Relaxed surfaces of Pt6CuGa (Fm-3m)

Miller indices refer to the conventional cell with roughly a = 7.8 Å. A slab's termination, or an adsorbate's site, needn't be the most stable one. Unless it was free, the lattice is the bulk crystal's, which may come from another functional.

A (111) slab (2 Cu, 2 Ga and 12 Pt atoms), relaxed in RPBE with the first 8 atoms held:
16
Lattice="5.5816 0 0 -2.7908 4.8338 0 0 0 21.056" pbc="T T F"
Ga 0 3.223 5.824
Pt 1.385 0.8 5.887
Pt 4.196 0.8 5.887
Pt 2.791 3.234 5.887
Cu 0 0 8.139
Pt 2.791 0 8.139
Pt -1.395 2.417 8.139
Pt 1.395 2.417 8.139
Pt 0 1.618 10.373
Ga 2.791 1.611 10.408
Pt -1.389 4.025 10.373
Pt 1.389 4.025 10.373
Pt 1.408 0.813 12.628
Pt 4.174 0.813 12.628
Pt 2.791 3.208 12.628
Cu 0 3.223 12.667

A (111) slab with H added as an adsorbate (2 Cu, 2 Ga, 1 H and 12 Pt atoms), relaxed in RPBE with the first 8 atoms held:
17
Lattice="5.5816 0 0 -2.7908 4.8338 0 0 0 21.056" pbc="T T F"
Cu 0 3.223 5.849
Pt 1.41 0.814 5.888
Pt 4.172 0.814 5.888
Pt 2.791 3.206 5.888
Pt 0 1.611 8.139
Ga 2.791 1.611 8.139
Pt -1.395 4.028 8.139
Pt 1.395 4.028 8.139
Cu 0 0 10.411
Pt 2.791 0.002 10.375
Pt 1.397 2.416 10.375
Pt 4.184 2.416 10.375
Pt 1.405 0.812 12.676
Pt 4.177 0.812 12.676
Ga 0 3.223 12.667
Pt 2.791 3.212 12.677
H 2.791 4.832 13.59

A (111) slab with H added as an adsorbate (2 Cu, 2 Ga, 1 H and 12 Pt atoms), relaxed in RPBE with the first 8 atoms held:
17
Lattice="5.5816 0 0 -2.7908 4.8338 0 0 0 21.056" pbc="T T F"
Ga 0 3.223 5.824
Pt 1.385 0.8 5.887
Pt 4.196 0.8 5.887
Pt 2.791 3.234 5.887
Cu 0 0 8.139
Pt 2.791 0 8.139
Pt -1.395 2.417 8.139
Pt 1.395 2.417 8.139
Pt 0 1.617 10.373
Ga 2.77 1.623 10.432
Pt -1.4 4.031 10.393
Pt 1.391 4.026 10.373
Pt 4.152 0.825 12.61
Pt 1.386 0.805 12.688
Cu -0.029 3.239 12.669
Pt 2.787 3.231 12.688
H 1.947 2.098 13.773

A (111) slab with H added as an adsorbate (2 Cu, 2 Ga, 1 H and 12 Pt atoms), relaxed in RPBE with the first 8 atoms held:
17
Lattice="5.5816 0 0 -2.7908 4.8338 0 0 0 21.056" pbc="T T F"
Ga 0 3.223 5.824
Pt 1.385 0.8 5.887
Pt 4.196 0.8 5.887
Pt 2.791 3.234 5.887
Cu 0 0 8.139
Pt 2.791 0 8.139
Pt -1.395 2.417 8.139
Pt 1.395 2.417 8.139
Pt 0 1.571 10.375
Ga 2.791 1.563 10.403
Pt -1.401 3.972 10.388
Pt 1.401 3.972 10.388
Pt 1.412 0.744 12.628
Pt 4.169 0.744 12.628
Pt 2.791 3.138 12.719
Cu 0 3.155 12.68
H 2.791 2.806 14.261

A (111) slab with CO added as an adsorbate (1 C, 2 Cu, 2 Ga, 1 O and 12 Pt atoms), relaxed in RPBE with the first 8 atoms held:
18
Lattice="5.5816 0 0 -2.7908 4.8338 0 0 0 21.056" pbc="T T F"
Ga 0 3.223 5.824
Pt 1.385 0.8 5.887
Pt 4.196 0.8 5.887
Pt 2.791 3.234 5.887
Cu 0 0 8.139
Pt 2.791 0 8.139
Pt -1.395 2.417 8.139
Pt 1.395 2.417 8.139
Pt 0.003 1.616 10.39
Ga 2.792 1.613 10.424
Pt -1.393 4.028 10.391
Pt 1.394 4.029 10.389
Pt 1.395 0.807 12.713
Pt 4.19 0.807 12.711
Cu 0.001 3.225 12.651
Pt 2.791 3.225 12.711
C 2.794 1.612 14.099
O 2.793 1.611 15.288

A (111) slab with CO added as an adsorbate (1 C, 2 Cu, 2 Ga, 1 O and 12 Pt atoms), relaxed in RPBE with the first 8 atoms held:
18
Lattice="5.5816 0 0 -2.7908 4.8338 0 0 0 21.056" pbc="T T F"
Ga 0 3.223 5.824
Pt 1.385 0.8 5.887
Pt 4.196 0.8 5.887
Pt 2.791 3.234 5.887
Cu 0 0 8.139
Pt 2.791 0 8.139
Pt -1.395 2.417 8.139
Pt 1.395 2.417 8.139
Pt 0 1.596 10.418
Ga 2.791 1.584 10.406
Pt -1.386 4.035 10.383
Pt 1.386 4.035 10.383
Cu 0 3.11 12.65
Pt 2.791 3.128 12.58
Pt 1.395 0.731 12.784
Pt 4.186 0.731 12.784
C 2.791 0.755 14.273
O 2.791 0.741 15.451

A (111) slab with CO added as an adsorbate (1 C, 2 Cu, 2 Ga, 1 O and 12 Pt atoms), relaxed in RPBE with the first 8 atoms held:
18
Lattice="5.5816 0 0 -2.7908 4.8338 0 0 0 21.056" pbc="T T F"
Ga 0 3.223 5.824
Pt 1.385 0.8 5.887
Pt 4.196 0.8 5.887
Pt 2.791 3.234 5.887
Cu 0 0 8.139
Pt 2.791 0 8.139
Pt -1.395 2.417 8.139
Pt 1.395 2.417 8.139
Pt -0.016 1.572 10.342
Ga 2.777 1.569 10.363
Pt 1.422 3.94 10.433
Pt -1.42 3.964 10.414
Pt 1.397 0.894 12.563
Pt 4.105 0.898 12.552
Cu -0.036 3.27 12.646
Pt 2.741 3.338 12.891
C 2.823 3.083 14.73
O 2.862 2.984 15.882

A (111) slab (3 Cu, 3 Ga and 18 Pt atoms), relaxed in r2SCAN with the first 8 atoms held:
24
Lattice="5.4989 0 0 -2.7494 4.7622 0 0 0 25.4445" pbc="T T F"
Pt 1.375 0.794 11.6
Pt 4.124 0.794 11.6
Cu 0 3.175 11.6
Pt 2.749 3.175 11.6
Ga 0 0 13.845
Pt 2.749 0 13.845
Pt -1.375 2.381 13.845
Pt 1.375 2.381 13.845
Pt 2.749 0.015 7.14
Pt 1.388 2.374 7.14
Pt 4.111 2.374 7.14
Cu 0 0 7.169
Ga 2.749 1.587 9.339
Pt 0 1.587 9.382
Pt -1.375 3.969 9.382
Pt 1.375 3.969 9.382
Pt 0 1.591 16.064
Cu 2.749 1.587 16.089
Pt -1.372 3.967 16.064
Pt 1.372 3.967 16.064
Pt 1.387 0.801 18.298
Pt 4.112 0.801 18.298
Ga 0 3.175 18.315
Pt 2.749 3.161 18.298

A (331) slab (6 Cu, 6 Ga and 36 Pt atoms), relaxed in r2SCAN with the first 16 atoms held:
48
Lattice="5.4989 0 0 2.7494 11.9845 0 0 0 24.0324" pbc="T T F"
Pt 1.375 2.208 10.678
Pt 4.124 2.208 10.678
Ga 2.749 8.2 10.678
Pt 5.499 8.2 10.678
Cu 2.749 4.415 11.57
Pt 5.499 4.415 11.57
Pt 4.124 10.408 11.57
Pt 6.874 10.408 11.57
Ga 2.749 0.631 12.462
Pt 5.499 0.631 12.462
Pt 4.124 6.623 12.462
Pt 6.874 6.623 12.462
Pt 1.375 2.838 13.354
Pt 4.124 2.838 13.354
Pt 2.749 8.831 13.354
Cu 5.499 8.831 13.354
Pt 2.749 11.366 7.203
Ga 5.499 11.376 7.235
Pt 1.342 5.456 7.299
Pt 4.157 5.456 7.299
Pt 1.374 1.517 8.023
Pt 4.125 1.517 8.023
Cu 5.499 7.606 8.029
Pt 2.749 7.634 8.051
Ga 5.499 3.629 8.602
Pt 4.139 9.757 8.836
Pt 6.859 9.757 8.836
Pt 2.749 3.723 8.859
Cu 2.749 11.958 9.811
Pt 5.499 11.959 9.844
Pt 1.381 5.975 9.856
Pt 4.118 5.975 9.856
Ga 5.499 5.047 14.177
Pt 2.749 5.066 14.198
Pt 4.134 11.064 14.174
Pt 6.864 11.064 14.174
Pt 2.749 1.284 15.182
Cu 5.499 1.297 15.224
Pt 4.109 7.338 15.213
Pt 6.889 7.338 15.213
Pt 1.367 3.413 16.018
Pt 4.132 3.413 16.018
Pt 5.499 9.429 16.048
Ga 2.749 9.407 16.062
Pt 5.499 5.577 16.644
Cu 2.749 5.565 16.698
Pt 4.081 11.56 16.755
Pt 6.917 11.56 16.755

A (110) slab (4 Cu, 4 Ga and 24 Pt atoms), relaxed in r2SCAN:
32
Lattice="5.4989 0 0 0 7.7766 0 0 0 25.2177" pbc="T T F"
Pt 1.337 1.955 7.366
Pt 4.162 1.955 7.366
Ga 0 3.948 8.478
Pt 2.749 3.932 8.484
Pt 2.749 7.733 8.517
Cu 0 7.761 8.517
Pt 1.361 5.818 9.744
Pt 4.138 5.818 9.744
Pt 1.388 1.927 9.981
Pt 4.11 1.927 9.981
Pt 0 3.901 11.244
Cu 2.749 3.926 11.218
Ga 2.749 7.715 11.218
Pt 0 7.763 11.244
Pt 1.374 5.843 12.565
Pt 4.125 5.843 12.565
Pt 1.375 1.954 12.653
Pt 4.124 1.954 12.653
Cu 0 0.038 14
Pt 2.749 0.012 13.974
Ga 0 3.827 13.999
Pt 2.749 3.875 13.974
Pt 1.361 5.816 15.237
Pt 4.138 5.816 15.237
Pt 1.388 1.93 15.473
Pt 4.111 1.93 15.473
Pt 0 0.043 16.734
Ga 2.749 0.06 16.74
Pt 0 3.845 16.7
Cu 2.749 3.873 16.701
Pt 1.413 5.843 17.851
Pt 4.086 5.843 17.851

A (211) slab (7 Cu, 7 Ga and 42 Pt atoms), relaxed in r2SCAN with the first 24 atoms held:
56
Lattice="5.4989 0 0 0 13.4694 0 0 0 24.538" pbc="T T F"
Pt 1.375 4.49 10.285
Pt 4.124 4.49 10.285
Pt 1.375 11.225 10.285
Pt 4.124 11.225 10.285
Pt 0 2.245 11.078
Ga 2.749 2.245 11.078
Pt 0 8.98 11.078
Cu 2.749 8.98 11.078
Pt 1.375 0 11.872
Pt 4.124 0 11.872
Pt 1.375 6.735 11.872
Pt 4.124 6.735 11.872
Cu 0 4.49 12.666
Pt 2.749 4.49 12.666
Ga 0 11.225 12.666
Pt 2.749 11.225 12.666
Pt 1.375 2.245 13.46
Pt 4.124 2.245 13.46
Pt 1.375 8.98 13.46
Pt 4.124 8.98 13.46
Pt 0 0 14.253
Cu 2.749 0 14.253
Pt 0 6.735 14.253
Ga 2.749 6.735 14.253
Pt 1.365 6.583 7.347
Pt 4.134 6.583 7.347
Pt 1.393 13.335 7.309
Pt 4.106 13.335 7.309
Pt 0 4.38 7.906
Cu 2.749 4.408 7.94
Ga 2.749 11.136 7.872
Pt 0 11.183 7.914
Pt 1.384 2.234 8.631
Pt 4.115 2.234 8.631
Pt 1.396 9.008 8.622
Pt 4.103 9.008 8.622
Cu 0 0.031 9.53
Ga 0 6.807 9.547
Pt 2.749 0.063 9.583
Pt 2.749 6.787 9.575
Pt 1.371 4.457 14.974
Pt 4.128 4.457 14.974
Pt 1.378 11.204 14.998
Pt 4.121 11.204 14.998
Pt 2.749 2.273 15.891
Cu 0 8.982 15.947
Pt 2.749 9.026 15.978
Pt 1.411 0.06 16.597
Pt 4.088 0.06 16.597
Pt 1.401 6.799 16.582
Pt 4.098 6.799 16.582
Ga 0 2.153 16.77
Cu 2.749 4.603 17.185
Pt 0 4.543 17.262
Pt 0 11.306 17.297
Ga 2.749 11.273 17.293
